Relaxed structures from a DFT study of interstitial H at the C core of the basal 90° Shockley partial in SiC (P63mc)

They can include metastable forms and reference structures, such as a clean host or a free molecule. Learned potentials proposed many of the starting structures, and made any amorphous part.

The defect in the dipole's cell (C448HSi448, charge -3), relaxed in r2SCAN:
897
Lattice="19.5304 -20.1947 -1.4829 17.7455 20.1947 1.5496 0 0 12.3107" pbc="T T T"
Si 5.334 -2.235 -0.072
C 19.1 -17.971 0.005
Si 20.893 -17.347 0
C 20.981 -15.451 0.014
C 15.691 -15.425 0.018
Si 17.46 -14.804 0.019
Si 22.772 -14.826 0.016
C 17.501 -12.909 0.027
C 22.814 -12.919 0.031
Si 15.736 -12.28 0.028
Si 21.042 -12.286 0.03
Si 26.386 -12.309 0.047
C 10.43 -10.414 0.027
C 15.739 -10.4 0.035
C 21.055 -10.391 0.039
C 26.4 -10.392 0.048
Si 13.965 -9.783 0.035
Si 19.275 -9.762 0.039
Si 24.621 -9.742 0.044
C 8.652 -7.943 0.01
C 13.948 -7.906 0.044
C 19.256 -7.867 0.046
C 24.62 -7.828 0.049
Si 10.425 -7.344 0.037
Si 15.706 -7.27 0.045
Si 21.028 -7.23 0.048
C 31.816 -5.32 0.045
Si 6.951 -4.812 -0.015
Si 28.185 -4.554 0.045
C 7.03 -2.926 -0.05
C 33.741 -2.815 0.03
C 28.175 -2.587 0.036
Si 31.97 -2.143 0.028
C 29.974 -7.824 0.053
Si 26.404 -7.166 0.052
C 10.424 -5.496 0.056
C 15.665 -5.394 0.055
C 20.977 -5.342 0.056
C 26.389 -5.251 0.055
Si 12.166 -4.83 0.056
Si 17.411 -4.737 0.057
Si 22.747 -4.687 0.057
C 12.145 -2.977 0.081
C 17.313 -2.848 0.065
C 22.627 -2.799 0.064
Si 10.399 -2.351 0.107
Si 15.527 -2.237 0.073
Si 20.807 -2.186 0.064
Si 26.215 -2.051 0.065
C 15.351 -0.35 0.073
C 20.573 -0.305 0.069
C 25.786 -0.223 0.102
Si 13.548 0.239 0.087
Si 18.781 0.316 0.071
Si 24.029 0.361 0.077
C 10.382 -0.571 0.243
C 7.961 -0.408 1.423
Si 4.712 0.291 1.414
Si 18.24 -17.336 1.547
Si 7.775 -7.33 1.542
C 7.789 -5.469 1.531
C 4.43 -2.869 1.477
Si 7.874 -2.298 1.5
Si 2.704 -2.213 1.482
C 2.895 -0.318 1.452
H 11.832 -0.308 1.522
C 29.662 -0.185 1.518
Si 36.677 0.33 1.548
Si 31.419 0.38 1.544
C 4.915 2.184 1.466
Si 6.753 2.77 1.47
C 6.806 4.682 1.507
C 8.63 7.222 1.549
C 12.204 9.771 1.548
Si 10.429 10.441 1.542
C 15.801 12.304 1.538
C 21.106 12.289 1.542
Si 17.585 12.929 1.537
Si 22.881 12.901 1.543
Si 12.242 12.976 1.536
C 17.646 14.821 1.525
C 22.921 14.782 1.528
Si 14.099 15.485 1.525
Si 19.435 15.452 1.52
C 19.552 17.348 1.498
Si 17.808 17.994 1.503
C 23.649 -15.468 1.554
C 18.328 -15.442 1.556
Si 14.83 -14.781 1.558
Si 20.107 -14.813 1.556
C 14.858 -12.895 1.565
C 20.152 -12.914 1.567
C 25.485 -12.939 1.581
Si 13.09 -12.276 1.565
Si 18.383 -12.286 1.568
Si 23.711 -12.291 1.574
C 13.089 -10.407 1.572
C 18.392 -10.397 1.576
C 23.726 -10.386 1.581
Si 11.314 -9.804 1.568
Si 16.616 -9.77 1.576
Si 21.944 -9.752 1.579
Si 27.292 -9.741 1.59
C 11.306 -7.941 1.575
C 16.596 -7.883 1.586
C 21.933 -7.851 1.586
C 27.299 -7.815 1.59
Si 13.061 -7.3 1.586
Si 18.359 -7.247 1.587
Si 23.712 -7.203 1.589
Si 29.082 -7.16 1.59
C 13.037 -5.431 1.604
C 18.308 -5.362 1.597
C 23.671 -5.31 1.594
C 29.097 -5.23 1.585
Si 9.547 -4.861 1.583
Si 14.784 -4.779 1.601
Si 20.066 -4.715 1.597
Si 30.927 -4.652 1.582
Si 25.452 -4.633 1.596
C 9.557 -3.011 1.623
C 14.722 -2.908 1.618
C 19.949 -2.825 1.605
C 31.008 -2.76 1.571
C 25.351 -2.745 1.604
Si 12.959 -2.326 1.619
Si 18.147 -2.208 1.61
Si 34.669 -2.186 1.566
Si 23.494 -2.147 1.604
Si 29.214 -2.023 1.564
C 17.94 -0.323 1.617
C 23.191 -0.278 1.614
C 34.886 -0.293 1.553
Si 16.136 0.294 1.631
Si 21.414 0.335 1.608
C 10.328 2.053 1.62
C 15.936 2.189 1.609
C 21.244 2.23 1.596
C 31.591 2.275 1.558
C 26.427 2.385 1.592
Si 12.226 2.66 1.608
Si 17.698 2.829 1.599
Si 22.99 2.871 1.593
Si 33.355 2.878 1.56
Si 28.164 3.005 1.564
C 12.198 4.611 1.58
C 17.61 4.72 1.583
C 22.92 4.761 1.582
C 28.179 4.867 1.568
Si 8.614 5.288 1.552
Si 13.994 5.294 1.579
Si 19.378 5.361 1.58
Si 24.669 5.423 1.58
Si 29.946 5.443 1.569
C 13.979 7.216 1.565
C 19.337 7.256 1.569
C 24.643 7.301 1.573
C 29.954 7.319 1.575
Si 12.197 7.855 1.559
Si 17.556 7.873 1.566
Si 22.872 7.894 1.57
Si 28.179 7.918 1.574
C 17.55 9.766 1.554
C 22.859 9.77 1.56
Si 15.775 10.401 1.55
Si 21.094 10.4 1.555
Si 26.4 10.386 1.567
C 12.899 -0.481 1.658
Si 9.724 0.184 1.696
Si 26.647 0.513 1.654
Si 7.212 0.239 2.936
C 6.991 -2.966 3.023
Si 5.298 -2.253 3.025
C 5.44 -0.355 2.996
Si 2.049 0.319 3.007
Si 28.798 0.532 3.045
C 7.593 2.127 3.041
C 2.227 2.212 3.021
Si 4.038 2.827 3.016
Si 5.921 5.339 3.05
C 16.896 17.359 3.047
C 19.099 -17.971 3.085
Si 20.891 -17.346 3.082
C 20.98 -15.45 3.093
C 15.691 -15.425 3.096
Si 17.46 -14.804 3.096
Si 22.77 -14.824 3.096
C 17.501 -12.909 3.105
C 22.814 -12.918 3.11
Si 15.735 -12.28 3.106
Si 21.041 -12.285 3.108
Si 26.385 -12.307 3.127
C 10.429 -10.414 3.104
C 15.739 -10.4 3.113
C 21.054 -10.391 3.116
C 26.399 -10.391 3.127
Si 13.964 -9.783 3.113
Si 19.275 -9.762 3.117
Si 24.621 -9.741 3.122
C 8.651 -7.941 3.085
C 13.948 -7.905 3.123
C 19.257 -7.867 3.125
C 24.62 -7.827 3.127
C 29.974 -7.823 3.13
Si 10.421 -7.338 3.106
Si 15.705 -7.268 3.129
Si 21.029 -7.229 3.127
Si 26.404 -7.166 3.129
C 10.411 -5.484 3.121
C 15.662 -5.391 3.144
C 20.977 -5.341 3.134
C 26.39 -5.251 3.132
C 31.816 -5.32 3.122
Si 6.934 -4.834 3.056
Si 12.139 -4.804 3.135
Si 17.407 -4.734 3.14
Si 22.747 -4.687 3.135
Si 28.185 -4.554 3.123
C 22.627 -2.799 3.142
C 33.742 -2.815 3.108
C 28.176 -2.587 3.113
Si 20.806 -2.185 3.144
Si 26.216 -2.051 3.142
Si 31.971 -2.144 3.106
C 20.572 -0.304 3.148
C 32.259 -0.263 3.086
Si 34.038 0.345 3.092
C 18.603 2.212 3.138
C 34.207 2.239 3.098
C 23.86 2.259 3.133
C 29.009 2.399 3.097
Si 9.473 2.702 3.144
Si 15.001 2.798 3.138
Si 20.358 2.848 3.133
Si 30.76 2.933 3.099
Si 25.574 2.952 3.13
C 9.497 4.634 3.118
C 14.923 4.693 3.121
C 20.274 4.738 3.12
C 25.546 4.827 3.119
C 30.814 4.816 3.107
Si 11.301 5.274 3.113
Si 16.7 5.342 3.117
Si 22.033 5.379 3.119
Si 27.302 5.458 3.109
C 11.304 7.207 3.098
C 16.665 7.244 3.105
C 21.995 7.269 3.109
C 27.295 7.326 3.112
Si 9.526 7.864 3.089
Si 14.877 7.859 3.1
Si 20.221 7.882 3.105
Si 25.522 7.911 3.11
C 9.537 9.788 3.081
C 14.879 9.762 3.089
C 20.209 9.768 3.094
C 25.513 9.777 3.105
Si 13.103 10.412 3.085
Si 18.439 10.401 3.09
Si 23.743 10.393 3.097
C 13.127 12.324 3.076
C 18.459 12.297 3.078
C 23.746 12.27 3.085
Si 14.919 12.942 3.075
Si 20.237 12.92 3.077
C 14.978 14.836 3.065
C 20.291 14.808 3.063
Si 22.072 15.431 3.059
Si 16.778 15.463 3.061
C 12.082 -2.911 3.156
C 17.302 -2.844 3.152
Si 10.302 -2.359 3.2
Si 15.511 -2.231 3.162
C 15.303 -0.345 3.192
C 25.788 -0.223 3.179
Si 13.47 0.25 3.222
Si 18.78 0.318 3.153
Si 24.031 0.361 3.155
C 13.219 2.136 3.155
C 9.732 -0.543 3.524
C 8.205 -0.554 4.259
Si 4.663 0.301 4.538
Si 18.238 -17.335 4.626
C 23.645 -15.462 4.637
C 18.327 -15.441 4.634
Si 14.829 -14.781 4.636
Si 20.106 -14.812 4.634
C 14.858 -12.895 4.643
C 20.151 -12.912 4.645
Si 13.089 -12.276 4.643
Si 18.382 -12.285 4.645
C 13.088 -10.406 4.649
Si 11.313 -9.803 4.643
C 11.303 -7.937 4.647
Si 7.771 -7.34 4.619
C 7.781 -5.484 4.607
C 4.417 -2.881 4.569
C 31.008 -2.76 4.649
Si 7.865 -2.387 4.553
Si 2.694 -2.215 4.572
Si 34.668 -2.186 4.645
Si 29.214 -2.023 4.642
C 2.868 -0.318 4.56
C 34.884 -0.294 4.633
C 29.663 -0.185 4.595
Si 36.675 0.33 4.631
Si 31.42 0.38 4.622
C 4.897 2.194 4.563
C 31.591 2.275 4.636
Si 6.733 2.793 4.572
Si 33.355 2.878 4.638
Si 28.164 3.005 4.641
C 6.799 4.696 4.598
C 28.179 4.867 4.646
Si 8.611 5.295 4.643
Si 29.946 5.443 4.647
C 8.63 7.226 4.631
C 13.987 7.231 4.643
C 19.337 7.257 4.645
C 24.643 7.301 4.65
Si 12.199 7.856 4.635
Si 17.556 7.874 4.641
Si 22.872 7.894 4.646
C 12.204 9.773 4.625
C 17.55 9.766 4.63
C 22.859 9.77 4.636
Si 10.429 10.442 4.619
Si 15.775 10.401 4.626
Si 21.092 10.397 4.632
Si 26.4 10.386 4.643
C 15.8 12.304 4.615
C 21.102 12.285 4.619
Si 17.584 12.929 4.614
Si 22.875 12.894 4.621
Si 12.242 12.977 4.613
C 17.644 14.821 4.603
C 22.908 14.77 4.606
Si 14.1 15.485 4.602
Si 19.434 15.451 4.599
C 19.549 17.348 4.58
Si 17.805 17.994 4.583
C 17.994 19.889 4.57
C 25.483 -12.935 4.663
Si 23.709 -12.288 4.653
C 18.391 -10.397 4.654
C 23.726 -10.385 4.659
Si 16.616 -9.77 4.655
Si 21.944 -9.751 4.657
Si 27.292 -9.739 4.668
C 16.596 -7.883 4.665
C 21.933 -7.851 4.664
C 27.299 -7.814 4.668
Si 13.057 -7.294 4.658
Si 18.359 -7.246 4.666
Si 23.712 -7.203 4.666
Si 29.082 -7.159 4.668
C 13.022 -5.419 4.672
C 18.307 -5.361 4.676
C 23.672 -5.31 4.672
C 29.097 -5.23 4.663
Si 9.546 -4.897 4.669
Si 14.759 -4.756 4.677
Si 20.066 -4.714 4.675
Si 30.928 -4.652 4.66
Si 25.453 -4.633 4.673
C 9.553 -3.066 4.723
C 14.658 -2.864 4.693
C 19.947 -2.824 4.683
C 25.352 -2.745 4.681
Si 12.866 -2.262 4.71
Si 18.144 -2.204 4.689
Si 23.495 -2.146 4.681
C 17.937 -0.319 4.697
C 23.194 -0.277 4.691
Si 16.131 0.301 4.712
Si 21.418 0.336 4.685
Si 26.648 0.514 4.732
C 10.485 2.1 4.704
C 15.933 2.195 4.682
C 21.246 2.231 4.673
C 26.428 2.385 4.669
Si 12.288 2.755 4.686
Si 17.698 2.832 4.673
Si 22.991 2.872 4.67
C 12.227 4.663 4.658
C 17.61 4.723 4.658
C 22.92 4.762 4.659
Si 14.011 5.32 4.656
Si 19.378 5.362 4.656
Si 24.669 5.423 4.657
C 29.954 7.319 4.652
Si 28.179 7.918 4.651
C 12.557 -0.384 4.766
Si 10.664 0.201 4.899
Si 7.463 0.209 5.882
C 5.587 -0.356 6.012
Si 6.936 -4.849 6.138
C 7.002 -2.98 6.104
Si 5.323 -2.252 6.091
Si 2.038 0.322 6.099
Si 28.799 0.532 6.121
C 7.664 2.114 6.079
C 2.222 2.216 6.106
Si 4.032 2.835 6.102
Si 5.918 5.345 6.134
C 14.978 14.836 6.143
C 20.286 14.804 6.142
Si 22.066 15.421 6.142
Si 16.777 15.463 6.14
C 16.896 17.359 6.127
C 19.096 -17.969 6.165
Si 20.887 -17.342 6.161
C 15.69 -15.425 6.173
C 20.977 -15.447 6.172
Si 17.459 -14.803 6.174
Si 22.767 -14.82 6.175
C 17.5 -12.909 6.182
C 22.812 -12.916 6.188
Si 15.735 -12.28 6.183
Si 21.04 -12.284 6.186
Si 26.387 -12.306 6.204
C 10.43 -10.414 6.181
C 15.737 -10.4 6.19
C 21.054 -10.39 6.194
C 26.4 -10.39 6.205
Si 13.963 -9.781 6.188
Si 19.275 -9.761 6.194
Si 24.621 -9.741 6.2
C 8.65 -7.947 6.163
C 13.945 -7.901 6.195
C 19.257 -7.867 6.202
C 24.62 -7.827 6.204
C 29.974 -7.822 6.208
Si 10.423 -7.35 6.188
Si 15.702 -7.262 6.201
Si 21.029 -7.229 6.204
Si 26.404 -7.166 6.207
C 10.415 -5.501 6.205
C 15.653 -5.38 6.213
C 20.978 -5.341 6.211
C 26.39 -5.251 6.21
C 31.816 -5.319 6.2
Si 12.144 -4.815 6.218
Si 17.402 -4.73 6.214
Si 22.748 -4.687 6.212
Si 28.185 -4.554 6.2
C 12.088 -2.932 6.249
C 17.288 -2.839 6.223
C 22.628 -2.799 6.219
C 33.741 -2.815 6.186
C 28.176 -2.587 6.191
Si 15.491 -2.223 6.232
Si 20.808 -2.184 6.219
Si 26.216 -2.051 6.22
Si 31.97 -2.144 6.184
C 15.261 -0.338 6.247
C 20.577 -0.303 6.223
C 32.257 -0.263 6.164
Si 18.787 0.321 6.225
Si 34.036 0.345 6.171
Si 24.033 0.361 6.232
C 13.24 2.166 6.232
C 18.606 2.215 6.213
C 34.206 2.239 6.176
C 23.86 2.259 6.211
C 29.009 2.399 6.175
Si 9.534 2.692 6.213
Si 15.017 2.81 6.218
Si 20.359 2.85 6.209
Si 30.76 2.933 6.176
Si 25.574 2.952 6.207
C 9.518 4.63 6.191
C 14.932 4.705 6.198
C 20.275 4.74 6.197
C 25.546 4.827 6.197
C 30.814 4.816 6.184
Si 11.314 5.291 6.193
Si 16.707 5.348 6.195
Si 22.034 5.38 6.196
Si 27.302 5.458 6.187
C 11.307 7.218 6.178
C 16.669 7.249 6.183
C 21.996 7.27 6.186
C 27.295 7.326 6.189
Si 9.528 7.869 6.168
Si 14.882 7.867 6.179
Si 20.221 7.881 6.183
Si 25.522 7.91 6.188
C 9.537 9.792 6.159
C 14.881 9.767 6.167
C 20.208 9.767 6.172
C 25.513 9.776 6.182
Si 13.103 10.414 6.162
Si 18.438 10.4 6.168
Si 23.741 10.389 6.175
C 13.127 12.325 6.153
C 18.457 12.296 6.156
C 23.742 12.264 6.163
Si 14.919 12.942 6.152
Si 20.234 12.917 6.155
Si 10.32 -2.395 6.292
C 25.789 -0.223 6.257
Si 13.422 0.271 6.283
C 9.898 -0.563 6.586
C 8.305 -0.55 7.298
C 4.435 -2.874 7.641
Si 7.898 -2.383 7.62
Si 2.71 -2.213 7.644
C 2.92 -0.317 7.617
Si 4.75 0.295 7.578
C 4.926 2.189 7.625
Si 6.771 2.771 7.627
Si 18.236 -17.334 7.704
C 23.65 -15.465 7.708
C 18.326 -15.44 7.712
Si 14.829 -14.781 7.714
Si 20.105 -14.811 7.712
C 14.858 -12.896 7.721
C 20.15 -12.911 7.723
C 25.485 -12.939 7.736
Si 13.09 -12.277 7.72
Si 18.382 -12.284 7.723
Si 23.711 -12.29 7.729
C 13.089 -10.408 7.725
C 18.391 -10.396 7.731
C 23.727 -10.385 7.736
Si 11.314 -9.807 7.722
Si 16.615 -9.769 7.73
Si 21.945 -9.752 7.735
Si 27.293 -9.738 7.745
C 11.306 -7.944 7.726
C 16.595 -7.88 7.738
C 21.933 -7.851 7.741
C 27.299 -7.813 7.746
Si 7.772 -7.344 7.699
Si 13.059 -7.3 7.736
Si 18.359 -7.245 7.741
Si 23.713 -7.203 7.744
Si 29.082 -7.159 7.746
C 7.785 -5.489 7.688
C 18.306 -5.36 7.749
C 23.672 -5.31 7.749
C 29.097 -5.23 7.741
Si 30.927 -4.652 7.738
C 31.008 -2.76 7.727
Si 34.667 -2.186 7.723
Si 29.213 -2.023 7.719
C 34.881 -0.293 7.713
C 29.661 -0.185 7.672
Si 36.67 0.332 7.711
Si 31.418 0.38 7.7
C 31.591 2.275 7.714
C 26.427 2.385 7.747
Si 22.991 2.872 7.748
Si 33.354 2.878 7.716
Si 28.164 3.005 7.719
C 6.812 4.683 7.666
C 12.236 4.671 7.737
C 17.615 4.726 7.737
C 22.92 4.762 7.737
C 28.179 4.866 7.723
Si 8.622 5.29 7.716
Si 14.019 5.327 7.735
Si 19.381 5.363 7.734
Si 24.669 5.423 7.734
Si 29.946 5.443 7.724
C 8.633 7.224 7.707
C 13.99 7.237 7.721
C 19.339 7.258 7.724
C 24.644 7.301 7.728
C 29.954 7.318 7.73
Si 12.202 7.862 7.715
Si 17.559 7.876 7.72
Si 22.872 7.893 7.724
Si 28.179 7.918 7.728
C 12.206 9.776 7.703
C 17.55 9.768 7.709
C 22.858 9.768 7.715
Si 10.43 10.444 7.697
Si 15.775 10.404 7.705
Si 21.091 10.396 7.71
Si 26.399 10.383 7.721
C 15.8 12.305 7.694
C 21.101 12.283 7.697
Si 17.584 12.928 7.693
Si 22.874 12.888 7.699
Si 12.243 12.977 7.691
C 17.644 14.82 7.682
C 22.909 14.763 7.685
Si 19.433 15.449 7.679
Si 14.099 15.485 7.68
C 19.546 17.345 7.664
Si 17.803 17.994 7.666
C 17.988 19.89 7.657
C 13.028 -5.428 7.75
Si 9.551 -4.909 7.751
Si 14.762 -4.756 7.755
Si 20.065 -4.714 7.75
Si 25.453 -4.633 7.751
C 9.569 -3.081 7.808
C 14.668 -2.866 7.771
C 19.947 -2.823 7.756
C 25.353 -2.745 7.759
Si 12.882 -2.263 7.794
Si 18.144 -2.203 7.758
Si 23.496 -2.146 7.758
C 17.939 -0.319 7.758
C 23.195 -0.277 7.768
Si 16.134 0.304 7.767
Si 21.419 0.337 7.76
Si 26.646 0.514 7.811
C 10.512 2.089 7.785
C 15.944 2.199 7.756
C 21.245 2.232 7.75
Si 12.308 2.764 7.769
Si 17.705 2.835 7.75
C 12.603 -0.379 7.852
Si 10.723 0.187 8.021
Si 7.516 0.209 8.966
C 5.625 -0.354 9.083
C 19.099 -17.97 9.239
Si 20.892 -17.345 9.233
C 20.98 -15.449 9.247
Si 22.771 -14.824 9.25
C 8.651 -7.946 9.244
Si 6.946 -4.837 9.217
C 7.027 -2.963 9.181
Si 5.343 -2.247 9.166
C 32.256 -0.263 9.242
Si 2.062 0.322 9.16
Si 34.034 0.346 9.249
Si 28.797 0.532 9.2
C 7.686 2.111 9.15
C 2.231 2.216 9.174
Si 4.045 2.83 9.167
Si 5.924 5.338 9.203
Si 9.529 7.87 9.244
C 9.538 9.792 9.236
C 14.882 9.768 9.246
Si 13.104 10.415 9.241
Si 18.439 10.401 9.247
C 13.127 12.325 9.232
C 18.459 12.297 9.234
C 23.743 12.262 9.241
Si 14.919 12.942 9.231
Si 20.236 12.918 9.234
C 14.977 14.836 9.221
C 20.291 14.806 9.22
Si 22.073 15.425 9.218
Si 16.777 15.463 9.219
C 16.894 17.359 9.206
C 15.69 -15.425 9.251
Si 17.459 -14.804 9.252
C 17.5 -12.909 9.26
C 22.813 -12.918 9.264
Si 15.735 -12.28 9.261
Si 21.041 -12.285 9.263
Si 26.387 -12.307 9.279
C 10.43 -10.415 9.26
C 15.739 -10.401 9.267
C 21.054 -10.391 9.272
C 26.4 -10.391 9.282
Si 13.965 -9.784 9.266
Si 19.275 -9.762 9.271
Si 24.621 -9.741 9.277
C 13.948 -7.907 9.272
C 19.257 -7.867 9.278
C 24.62 -7.827 9.282
C 29.974 -7.823 9.286
Si 10.426 -7.354 9.267
Si 15.704 -7.265 9.278
Si 21.029 -7.229 9.281
Si 26.404 -7.166 9.285
C 10.422 -5.509 9.284
C 15.66 -5.384 9.287
C 20.977 -5.341 9.287
C 26.39 -5.251 9.288
C 31.816 -5.32 9.278
Si 12.152 -4.822 9.295
Si 17.407 -4.733 9.289
Si 22.747 -4.687 9.289
Si 28.185 -4.554 9.278
C 12.107 -2.943 9.324
C 17.302 -2.843 9.297
C 22.628 -2.799 9.295
C 33.74 -2.816 9.264
C 28.176 -2.587 9.269
Si 15.513 -2.225 9.304
Si 20.808 -2.185 9.295
Si 26.215 -2.051 9.298
Si 31.969 -2.143 9.262
C 15.318 -0.339 9.306
C 20.576 -0.304 9.297
C 25.787 -0.223 9.336
Si 13.507 0.271 9.337
Si 18.786 0.319 9.296
Si 24.031 0.361 9.311
C 13.262 2.168 9.306
C 18.604 2.214 9.292
C 34.205 2.239 9.254
C 23.859 2.259 9.289
C 29.008 2.399 9.253
Si 9.559 2.69 9.291
Si 15.028 2.815 9.296
Si 20.358 2.85 9.288
Si 30.76 2.933 9.254
Si 25.574 2.952 9.285
C 9.525 4.631 9.265
C 14.938 4.709 9.276
C 20.274 4.739 9.276
C 25.545 4.827 9.274
C 30.814 4.815 9.262
Si 11.319 5.294 9.271
Si 16.711 5.35 9.274
Si 22.034 5.379 9.274
Si 27.302 5.458 9.265
C 11.309 7.22 9.255
C 16.671 7.25 9.261
C 21.996 7.269 9.265
C 27.295 7.326 9.267
Si 14.884 7.869 9.258
Si 20.221 7.882 9.262
Si 25.522 7.91 9.266
C 20.208 9.767 9.251
C 25.513 9.775 9.261
Si 23.741 10.387 9.254
Si 10.344 -2.396 9.373
C 9.964 -0.556 9.664
C 8.339 -0.536 10.408
Si 4.752 0.295 10.644
C 4.439 -2.87 10.711
Si 7.93 -2.364 10.706
Si 2.713 -2.212 10.715
C 2.921 -0.316 10.685
C 4.926 2.189 10.693
Si 6.767 2.768 10.693
C 6.812 4.682 10.736
C 19.552 17.347 10.736
Si 17.808 17.994 10.739
C 18.002 19.89 10.725
Si 18.239 -17.335 10.78
C 23.651 -15.469 10.784
C 18.328 -15.441 10.789
Si 14.829 -14.781 10.791
Si 20.107 -14.813 10.789
C 14.858 -12.895 10.798
C 20.152 -12.913 10.8
C 25.486 -12.941 10.813
Si 13.09 -12.277 10.798
Si 18.383 -12.285 10.801
Si 23.712 -12.291 10.806
C 13.09 -10.408 10.804
C 18.392 -10.397 10.808
C 23.727 -10.387 10.814
Si 11.314 -9.806 10.802
Si 16.616 -9.771 10.808
Si 21.945 -9.752 10.812
Si 27.293 -9.74 10.823
C 11.306 -7.943 10.808
C 16.596 -7.884 10.815
C 21.933 -7.851 10.819
C 27.299 -7.815 10.823
Si 7.773 -7.335 10.778
Si 13.063 -7.305 10.813
Si 18.359 -7.247 10.818
Si 23.712 -7.203 10.822
Si 29.082 -7.16 10.823
C 7.789 -5.477 10.769
C 13.039 -5.44 10.824
C 18.309 -5.363 10.826
C 23.671 -5.31 10.827
C 29.096 -5.23 10.819
Si 9.56 -4.903 10.827
Si 14.772 -4.765 10.831
Si 20.067 -4.715 10.828
Si 30.927 -4.652 10.816
Si 25.452 -4.633 10.829
C 14.696 -2.877 10.843
C 19.952 -2.825 10.833
C 31.007 -2.76 10.805
C 25.351 -2.745 10.836
Si 18.152 -2.206 10.835
Si 34.669 -2.186 10.799
Si 23.494 -2.146 10.836
Si 29.213 -2.023 10.798
C 17.954 -0.322 10.836
C 23.191 -0.278 10.847
C 34.885 -0.293 10.786
C 29.66 -0.185 10.751
Si 16.158 0.299 10.842
Si 21.414 0.335 10.839
Si 36.676 0.331 10.782
Si 31.418 0.38 10.778
C 15.94 2.194 10.84
C 21.244 2.23 10.829
C 31.59 2.275 10.792
C 26.427 2.385 10.825
Si 12.314 2.764 10.842
Si 17.702 2.833 10.832
Si 22.99 2.871 10.826
Si 33.354 2.878 10.794
Si 28.164 3.005 10.797
C 12.242 4.671 10.814
C 17.613 4.724 10.816
C 22.92 4.762 10.815
C 28.178 4.866 10.801
Si 8.619 5.295 10.783
Si 14.02 5.326 10.812
Si 19.38 5.362 10.814
Si 24.669 5.423 10.813
Si 29.946 5.443 10.802
C 8.632 7.227 10.78
C 13.991 7.235 10.798
C 19.338 7.258 10.802
C 24.644 7.301 10.806
C 29.955 7.318 10.808
Si 12.202 7.859 10.794
Si 17.558 7.875 10.8
Si 22.872 7.893 10.803
Si 28.179 7.917 10.807
C 12.206 9.774 10.782
C 17.55 9.767 10.788
C 22.859 9.769 10.794
Si 10.43 10.442 10.775
Si 15.775 10.402 10.784
Si 21.092 10.397 10.788
Si 26.4 10.383 10.801
C 15.801 12.304 10.772
C 21.104 12.285 10.775
Si 17.585 12.929 10.771
Si 22.878 12.893 10.777
Si 12.242 12.977 10.769
C 17.646 14.821 10.759
C 22.916 14.771 10.762
Si 14.099 15.485 10.758
Si 19.436 15.451 10.755
C 9.589 -3.085 10.88
Si 12.919 -2.274 10.861
C 12.732 -0.391 10.864
Si 26.645 0.513 10.889
C 10.535 2.096 10.857
Si 10.902 0.188 11.056
Si 7.495 0.218 12.087
C 5.588 -0.349 12.158
Si 2.056 0.321 12.23
C 7.661 2.125 12.221
C 2.231 2.214 12.249
Si 4.045 2.826 12.24
C 32.258 -0.263 12.319
Si 34.037 0.346 12.325
Si 28.797 0.531 12.279
C 34.207 2.239 12.331
C 29.008 2.399 12.33
Si 9.514 2.703 12.335
Si 30.76 2.933 12.332
C 9.511 4.638 12.329
C 30.814 4.816 12.34
Si 5.924 5.335 12.278
Si 11.309 5.279 12.346
Si 27.302 5.457 12.343
C 11.307 7.211 12.333
C 16.667 7.245 12.34
C 21.996 7.269 12.343
C 27.295 7.326 12.345
Si 9.528 7.865 12.321
Si 14.879 7.861 12.338
Si 20.221 7.882 12.34
Si 25.522 7.91 12.344
C 9.537 9.789 12.313
C 14.88 9.763 12.326
C 20.209 9.768 12.329
C 25.513 9.776 12.339
Si 13.103 10.413 12.32
Si 18.44 10.401 12.325
Si 23.742 10.391 12.331
C 13.127 12.324 12.31
C 18.46 12.297 12.312
C 23.745 12.267 12.319
Si 14.919 12.942 12.309
Si 20.238 12.92 12.311
C 14.978 14.836 12.298
C 20.294 14.808 12.296
Si 22.076 15.43 12.293
Si 16.778 15.463 12.295
C 16.896 17.359 12.281
C 13.237 2.131 12.393
C 18.603 2.211 12.372
C 23.859 2.259 12.367
Si 15.009 2.8 12.382
Si 20.357 2.848 12.367
Si 25.573 2.952 12.363
C 14.927 4.695 12.356
C 20.274 4.738 12.354
C 25.545 4.827 12.352
Si 16.703 5.343 12.354
Si 22.033 5.379 12.352
C 17.999 19.89 13.799
